Relaxed structures: R-3m LiRhO2(0001) on I41/a CaZnF4(101)

8 cells of LiRhO2(0001) on 2 of CaZnF4(101), with [10-10] along [010]; the film is strained by −0.2% and −0.3% in the plane and +0.3% along its normal. The learned potential PET-MAD placed the film on the substrate, for up to three pairs of terminations. DFT then relaxed up to 6 Å on each side of the interface, with the rest of the substrate held and the rest of the film rigid, and the same atoms of each slab alone.

The interface (16 Ca, 64 F, 32 Li, 64 O, 32 Rh and 16 Zn atoms), relaxed in r2SCAN+rVV10:
224
Lattice="5.2394 0 0 0 12.1127 0 0 0 50.4" pbc="T T F"
F 3.365 4.997 6.749
F 0.745 11.053 6.749
Ca 2.183 0.522 7.295
Ca 4.803 6.578 7.295
F 1.181 2.566 7.484
F 3.8 8.622 7.484
F 3.745 2.09 7.679
F 1.126 8.147 7.679
Zn 2.462 3.927 8.077
Zn 5.082 9.983 8.077
F 0.973 5.258 8.387
F 3.593 11.315 8.387
F 1.077 0.466 9.14
Zn 5.051 2.015 9.133
F 3.697 6.523 9.14
Zn 2.431 8.072 9.133
F 3.569 3.847 9.69
F 0.949 9.904 9.69
F 0.923 3.213 10.177
F 3.543 9.269 10.177
F 3.832 1.248 10.483
F 1.213 7.304 10.483
Ca 5.212 5.331 10.553
Ca 2.592 11.387 10.553
F 1.453 0.855 11.732
Ca 2.617 2.838 11.7
F 4.073 6.911 11.732
Ca 5.237 8.895 11.7
F 1.665 4.963 12.094
F 4.285 11.02 12.094
F 4.285 4.302 12.411
F 1.665 10.358 12.411
Zn 0 0.39 12.877
Zn 2.62 6.447 12.877
F 3.891 1.704 13.307
F 1.271 7.76 13.307
F 1.348 2.672 13.629
F 3.968 8.729 13.629
Zn 0 3.985 14.059
Zn 2.62 10.042 14.059
F 0.955 0.074 14.525
F 3.575 6.13 14.525
F 0.955 5.469 14.842
F 3.575 11.525 14.842
Ca 2.62 1.524 15.239
Ca 0 7.58 15.239
F 3.891 3.498 15.351
F 1.271 9.555 15.351
F 1.348 3.144 16.309
F 3.968 9.2 16.309
Ca 2.62 5.118 16.42
Ca 0 11.175 16.42
F 4.285 1.173 16.817
F 1.665 7.23 16.817
F 1.665 0.512 17.135
F 4.285 6.569 17.135
Zn 0 2.657 17.601
Zn 2.62 8.713 17.601
F 3.891 3.97 18.03
F 1.271 10.026 18.03
F 1.348 4.938 18.353
F 3.968 10.995 18.353
Zn 2.62 0.195 18.782
Zn 0 6.252 18.782
F 0.955 2.34 19.249
F 3.575 8.396 19.249
F 3.575 1.679 19.566
F 0.955 7.735 19.566
Ca 2.599 3.827 19.924
Ca 5.236 9.838 19.92
F 3.827 5.772 20.005
F 1.244 11.813 20.016
F 1.237 5.455 21.011
F 4.029 11.458 21.102
Ca 0.087 1.254 21.16
Ca 2.608 7.348 21.215
F 4.175 3.296 21.6
F 1.616 9.537 21.572
F 1.549 2.934 21.795
F 4.247 8.867 21.807
Zn 0.019 4.784 22.349
Zn 2.885 10.788 22.517
F 3.722 5.913 22.637
F 1.777 0.342 22.698
Zn 2.863 2.368 23.102
F 4.353 1.143 23.304
F 1.54 7.459 23.325
Zn 0.282 8.951 23.312
F 4.352 10.57 23.907
F 0.966 4.924 23.994
F 1.725 10.157 24.091
F 3.731 3.745 24.276
F 4.202 7.888 24.388
F 1.453 2.281 24.466
Ca 2.87 5.951 24.798
Ca 0.68 0.107 24.878
Li 0.293 3.665 25.201
Li 3.227 9.46 25.327
Li 2.861 2.775 25.729
Li 0.186 7.446 25.698
O 2.014 4.315 26.609
O 4.591 5.861 26.565
O 1.978 7.362 26.558
O 4.646 2.791 26.697
O 4.642 8.909 26.722
O 2.054 1.262 26.754
O 2.075 10.404 26.763
O 4.693 11.899 26.774
Rh 3.762 4.335 27.717
Rh 1.121 5.837 27.681
Rh 3.74 7.365 27.712
Rh 3.802 1.29 27.805
Rh 1.156 2.807 27.767
Rh 1.162 8.883 27.754
Rh 3.803 10.393 27.816
Rh 1.193 11.891 27.835
O 2.911 2.848 28.844
O 0.265 4.354 28.802
O 2.847 5.843 28.773
O 0.241 7.328 28.787
O 0.313 1.325 28.892
O 2.906 8.845 28.851
O 0.332 10.354 28.901
O 2.946 11.906 28.918
Li 2.04 1.295 30.115
Li 4.654 2.81 30.101
Li 2.049 4.331 30.083
Li 4.684 5.851 30.08
Li 2.053 7.364 30.081
Li 4.661 8.877 30.094
Li 2.036 10.379 30.115
Li 4.649 11.899 30.125
O 3.786 1.301 31.351
O 1.166 2.815 31.351
O 3.786 4.329 31.351
O 1.166 5.843 31.351
O 3.786 7.358 31.351
O 1.166 8.872 31.351
O 3.786 10.386 31.351
O 1.166 11.9 31.351
Rh 0.295 1.301 32.44
Rh 2.914 2.815 32.44
Rh 0.295 4.329 32.44
Rh 2.914 5.843 32.44
Rh 0.295 7.357 32.44
Rh 2.914 8.872 32.44
Rh 0.295 10.386 32.44
Rh 2.914 11.9 32.44
O 2.042 1.301 33.53
O 4.662 2.815 33.53
O 2.042 4.329 33.53
O 4.662 5.843 33.53
O 2.042 7.357 33.53
O 4.662 8.871 33.53
O 2.042 10.386 33.53
O 4.662 11.9 33.53
Li 3.787 1.301 34.777
Li 1.168 2.815 34.777
Li 3.787 4.329 34.777
Li 1.168 5.843 34.777
Li 3.787 7.357 34.777
Li 1.168 8.871 34.777
Li 3.787 10.386 34.777
Li 1.168 11.9 34.777
O 0.293 1.301 36.024
O 2.913 2.815 36.024
O 0.293 4.329 36.024
O 2.913 5.843 36.024
O 0.293 7.358 36.024
O 2.913 8.872 36.024
O 0.293 10.386 36.024
O 2.913 11.9 36.024
Rh 2.041 1.301 37.113
Rh 4.661 2.815 37.113
Rh 2.041 4.329 37.113
Rh 4.661 5.843 37.113
Rh 2.041 7.357 37.113
Rh 4.661 8.872 37.113
Rh 2.041 10.386 37.113
Rh 4.661 11.9 37.113
O 3.789 1.301 38.202
O 1.169 2.815 38.202
O 3.789 4.329 38.202
O 1.169 5.843 38.202
O 3.789 7.357 38.202
O 1.169 8.871 38.202
O 3.789 10.386 38.202
O 1.169 11.9 38.202
Li 0.286 1.3 39.439
Li 2.913 2.819 39.422
Li 0.286 4.328 39.439
Li 2.913 5.847 39.422
Li 0.286 7.356 39.439
Li 2.913 8.876 39.422
Li 0.286 10.384 39.439
Li 2.913 11.904 39.422
O 2.004 1.301 40.685
O 4.691 2.816 40.652
O 2.004 4.329 40.685
O 4.691 5.845 40.652
O 2.004 7.357 40.685
O 4.691 8.873 40.652
O 2.004 10.385 40.685
O 4.691 11.901 40.652
Rh 3.776 1.302 41.722
Rh 3.776 4.331 41.722
Rh 3.776 7.359 41.722
Rh 3.776 10.387 41.722
Rh 1.174 2.816 41.793
Rh 1.174 5.844 41.793
Rh 1.174 8.872 41.793
Rh 1.174 11.9 41.793
O 2.947 2.816 42.816
O 2.947 5.844 42.816
O 2.947 8.872 42.816
O 2.947 11.9 42.816
O 0.247 1.301 42.888
O 0.247 4.329 42.888
O 0.247 7.357 42.888
O 0.247 10.385 42.888
Li 4.615 2.816 43.663
Li 4.615 5.844 43.663
Li 4.615 8.873 43.663
Li 4.615 11.901 43.663

The strained slab of R-3m LiRhO2(0001) alone (32 Li, 64 O and 32 Rh atoms), relaxed in r2SCAN+rVV10:
128
Lattice="5.2394 0 0 0 12.1127 0 0 0 32" pbc="T T F"
Li 0.348 1.302 7.085
Li 0.348 4.331 7.085
Li 0.348 7.359 7.085
Li 0.348 10.387 7.085
O 2.033 1.302 7.944
O 4.731 2.817 7.876
O 2.033 4.33 7.944
O 4.731 5.845 7.876
O 2.033 7.359 7.944
O 4.731 8.873 7.876
O 2.033 10.387 7.944
O 4.731 11.901 7.876
Rh 3.803 1.302 8.971
Rh 1.204 2.816 9.02
Rh 3.803 4.33 8.971
Rh 1.204 5.844 9.02
Rh 3.803 7.359 8.971
Rh 1.204 8.873 9.02
Rh 3.803 10.387 8.971
Rh 1.204 11.901 9.02
O 0.296 1.302 10.096
O 2.969 2.816 10.07
O 0.296 4.33 10.096
O 2.969 5.845 10.07
O 0.296 7.358 10.096
O 2.969 8.873 10.07
O 0.296 10.387 10.096
O 2.969 11.901 10.07
Li 2.055 1.303 11.34
Li 4.689 2.817 11.318
Li 2.055 4.332 11.34
Li 4.689 5.845 11.318
Li 2.055 7.36 11.34
Li 4.689 8.873 11.318
Li 2.055 10.388 11.34
Li 4.689 11.901 11.318
O 3.808 1.301 12.575
O 1.188 2.816 12.575
O 3.808 4.33 12.575
O 1.188 5.844 12.575
O 3.808 7.358 12.575
O 1.188 8.872 12.575
O 3.808 10.386 12.575
O 1.188 11.9 12.575
Rh 0.316 1.301 13.664
Rh 2.936 2.816 13.664
Rh 0.316 4.33 13.664
Rh 2.936 5.844 13.664
Rh 0.316 7.358 13.664
Rh 2.936 8.872 13.664
Rh 0.316 10.386 13.664
Rh 2.936 11.9 13.664
O 2.064 1.301 14.753
O 4.684 2.815 14.753
O 2.064 4.33 14.753
O 4.684 5.843 14.753
O 2.064 7.358 14.753
O 4.684 8.872 14.753
O 2.064 10.386 14.753
O 4.684 11.9 14.753
Li 3.809 1.301 16
Li 1.189 2.815 16
Li 3.809 4.329 16
Li 1.189 5.843 16
Li 3.809 7.358 16
Li 1.189 8.872 16
Li 3.809 10.386 16
Li 1.189 11.9 16
O 0.315 1.301 17.247
O 2.934 2.816 17.247
O 0.315 4.33 17.247
O 2.934 5.844 17.247
O 0.315 7.358 17.247
O 2.934 8.872 17.247
O 0.315 10.386 17.247
O 2.934 11.9 17.247
Rh 2.063 1.301 18.336
Rh 4.683 2.816 18.336
Rh 2.063 4.33 18.336
Rh 4.683 5.844 18.336
Rh 2.063 7.358 18.336
Rh 4.683 8.872 18.336
Rh 2.063 10.386 18.336
Rh 4.683 11.9 18.336
O 3.811 1.301 19.426
O 1.191 2.815 19.426
O 3.811 4.33 19.426
O 1.191 5.843 19.426
O 3.811 7.358 19.426
O 1.191 8.872 19.426
O 3.811 10.386 19.426
O 1.191 11.9 19.426
Li 2.935 2.82 20.646
Li 2.935 5.848 20.646
Li 2.935 8.876 20.646
Li 2.935 11.904 20.646
Li 0.307 1.3 20.663
Li 0.307 4.328 20.663
Li 0.307 7.356 20.663
Li 0.307 10.384 20.663
O 2.026 1.301 21.908
O 4.712 2.817 21.876
O 2.026 4.329 21.908
O 4.712 5.845 21.876
O 2.026 7.357 21.908
O 4.712 8.873 21.876
O 2.026 10.385 21.908
O 4.712 11.901 21.876
Rh 3.798 1.303 22.946
Rh 3.798 4.331 22.946
Rh 3.798 7.359 22.946
Rh 3.798 10.387 22.946
Rh 1.196 2.816 23.016
Rh 1.196 5.844 23.016
Rh 1.196 8.873 23.016
Rh 1.196 11.901 23.016
O 2.969 2.816 24.039
O 2.969 5.844 24.039
O 2.969 8.872 24.039
O 2.969 11.901 24.039
O 0.269 1.301 24.111
O 0.269 4.329 24.111
O 0.269 7.357 24.111
O 0.269 10.385 24.111
Li 4.637 2.816 24.887
Li 4.637 5.845 24.887
Li 4.637 8.873 24.887
Li 4.637 11.901 24.887

The interface (16 Ca, 64 F, 32 Li, 64 O, 32 Rh and 16 Zn atoms), relaxed in r2SCAN+rVV10:
224
Lattice="5.2394 0 0 0 12.1127 0 0 0 50.4" pbc="T T F"
F 0.774 0.296 6.65
F 3.394 6.352 6.65
Zn 5.035 1.697 7.447
Zn 2.415 7.754 7.447
F 3.686 3.233 7.498
F 1.067 9.29 7.498
F 0.918 3.272 7.715
F 3.538 9.328 7.715
Ca 4.73 5.13 8.048
Ca 2.11 11.187 8.048
F 3.447 0.829 8.177
F 0.827 6.885 8.177
F 0.854 0.863 9.207
F 3.474 6.92 9.207
Ca 2.382 2.659 9.299
Ca 5.002 8.715 9.299
F 1.125 4.817 9.871
F 3.744 10.873 9.871
F 3.79 4.351 10.097
F 1.17 10.407 10.097
Zn 4.965 0.068 10.63
Zn 2.345 6.124 10.63
F 3.779 1.614 10.837
F 1.159 7.67 10.837
F 1.252 2.659 11.296
F 3.871 8.715 11.296
Zn 5.146 4.036 11.543
Zn 2.527 10.092 11.543
F 0.955 0.074 12.122
F 3.575 6.13 12.122
F 0.955 5.469 12.44
F 3.575 11.525 12.44
Ca 2.62 1.524 12.837
Ca 0 7.58 12.837
F 3.891 3.498 12.948
F 1.271 9.555 12.948
F 1.348 3.144 13.906
F 3.968 9.2 13.906
Ca 2.62 5.118 14.018
Ca 0 11.175 14.018
F 4.285 1.173 14.415
F 1.665 7.23 14.415
F 1.665 0.512 14.732
F 4.285 6.569 14.732
Zn 0 2.657 15.198
Zn 2.62 8.713 15.198
F 3.891 3.97 15.628
F 1.271 10.026 15.628
F 1.348 4.938 15.95
F 3.968 10.995 15.95
Zn 2.62 0.195 16.38
Zn 0 6.252 16.38
F 0.955 2.34 16.846
F 3.575 8.396 16.846
F 3.575 1.679 17.163
F 0.955 7.735 17.163
Ca 2.62 3.79 17.561
Ca 0 9.846 17.561
F 3.891 5.764 17.672
F 1.271 11.821 17.672
F 1.348 5.41 18.63
F 3.968 11.467 18.63
Ca 0 1.328 18.741
Ca 2.62 7.385 18.741
F 4.285 3.44 19.139
F 1.665 9.496 19.139
F 1.665 2.779 19.456
F 4.285 8.835 19.456
Zn 5.203 4.971 19.901
Zn 2.782 10.846 20.036
F 1.437 0.078 20.341
F 3.751 6.136 20.297
F 1.366 7.338 20.716
F 4.135 1.169 20.851
Zn 2.757 2.508 20.983
Zn 0.198 8.848 21.015
F 1 4.739 21.506
F 4.114 10.628 21.509
F 3.632 3.975 21.82
F 1.498 10.017 21.927
F 1.265 2.064 22.102
F 4.088 8 22.123
Ca 2.553 6.235 22.306
Ca 0.429 0.059 22.41
Ca 0.066 3.621 23.283
Ca 3.34 9.618 23.503
F 4.595 1.58 23.966
F 2.18 7.852 23.971
F 3.702 5.283 24.055
F 1.008 5.544 24.096
F 2.177 11.728 24.107
F 4.811 11.128 24.282
F 1.89 3.051 24.413
F 4.902 8.336 24.577
Li 2.296 4.646 25.126
Zn 4.736 6.509 25.064
Zn 3.678 0.493 25.338
Li 0.979 11.145 25.539
Li 1.335 8.231 25.569
Li 1.198 2.114 25.72
O 0.301 0.554 26.657
O 2.983 1.931 26.694
O 2.98 11.219 26.729
O 0.36 3.557 26.779
O 3.005 5.119 26.8
O 0.344 6.633 26.772
O 2.962 8.138 26.812
O 0.429 9.669 26.807
Rh 4.709 2.062 27.828
Rh 2.118 3.57 27.812
Rh 4.739 5.079 27.836
Rh 2.126 6.612 27.84
Rh 4.727 8.152 27.841
Rh 4.721 11.151 27.847
Rh 2.075 0.542 27.864
Rh 2.126 9.652 27.874
O 3.807 0.544 28.92
O 1.208 2.079 28.916
O 3.868 3.568 28.909
O 1.27 5.044 28.905
O 3.859 6.618 28.917
O 1.246 8.147 28.932
O 3.894 9.658 28.951
O 1.199 11.163 28.959
Li 0.351 0.56 30.179
Li 2.973 2.088 30.174
Li 0.364 3.593 30.163
Li 2.963 5.115 30.167
Li 0.338 6.655 30.167
Li 2.965 8.14 30.174
Li 0.347 9.662 30.176
Li 2.965 11.166 30.186
O 2.087 0.578 31.422
O 4.707 2.092 31.422
O 2.087 3.606 31.422
O 4.707 5.12 31.422
O 2.087 6.634 31.422
O 4.707 8.148 31.422
O 2.087 9.662 31.422
O 4.707 11.177 31.422
Rh 3.835 0.578 32.511
Rh 1.216 2.092 32.511
Rh 3.835 3.606 32.511
Rh 1.216 5.12 32.511
Rh 3.835 6.634 32.511
Rh 1.216 8.148 32.511
Rh 3.835 9.662 32.511
Rh 1.216 11.177 32.511
O 0.344 0.578 33.601
O 2.963 2.092 33.601
O 0.344 3.606 33.601
O 2.963 5.12 33.601
O 0.344 6.634 33.601
O 2.963 8.148 33.601
O 0.344 9.662 33.601
O 2.963 11.176 33.601
Li 2.089 0.578 34.848
Li 4.708 2.092 34.848
Li 2.089 3.606 34.848
Li 4.708 5.12 34.848
Li 2.089 6.634 34.848
Li 4.708 8.148 34.848
Li 2.089 9.662 34.848
Li 4.708 11.176 34.848
O 3.834 0.578 36.095
O 1.214 2.092 36.095
O 3.834 3.606 36.095
O 1.214 5.12 36.095
O 3.834 6.634 36.095
O 1.214 8.148 36.095
O 3.834 9.662 36.095
O 1.214 11.177 36.095
Rh 0.342 0.578 37.184
Rh 2.962 2.092 37.184
Rh 0.342 3.606 37.184
Rh 2.962 5.12 37.184
Rh 0.342 6.634 37.184
Rh 2.962 8.148 37.184
Rh 0.342 9.662 37.184
Rh 2.962 11.177 37.184
O 2.09 0.578 38.274
O 4.71 2.092 38.274
O 2.09 3.606 38.274
O 4.71 5.12 38.274
O 2.09 6.634 38.274
O 4.71 8.148 38.274
O 2.09 9.662 38.274
O 4.71 11.176 38.274
Li 3.834 0.582 39.494
Li 1.207 2.09 39.51
Li 3.834 3.61 39.494
Li 1.207 5.118 39.51
Li 3.834 6.638 39.494
Li 1.207 8.147 39.51
Li 3.834 9.666 39.494
Li 1.207 11.175 39.51
O 0.372 0.579 40.724
O 0.372 3.607 40.724
O 0.372 6.635 40.724
O 0.372 9.664 40.724
O 2.925 2.091 40.756
O 2.925 5.12 40.756
O 2.925 8.148 40.756
O 2.925 11.176 40.756
Rh 4.697 2.093 41.793
Rh 4.697 5.121 41.793
Rh 4.697 8.149 41.793
Rh 4.697 11.178 41.793
Rh 2.095 0.579 41.864
Rh 2.095 3.607 41.864
Rh 2.095 6.635 41.864
Rh 2.095 9.663 41.864
O 3.868 0.579 42.887
O 3.868 3.607 42.887
O 3.868 6.635 42.887
O 3.868 9.663 42.887
O 1.168 2.091 42.959
O 1.168 5.12 42.959
O 1.168 8.148 42.959
O 1.168 11.176 42.959
Li 0.296 0.579 43.734
Li 0.296 3.607 43.734
Li 0.296 6.635 43.734
Li 0.296 9.663 43.734
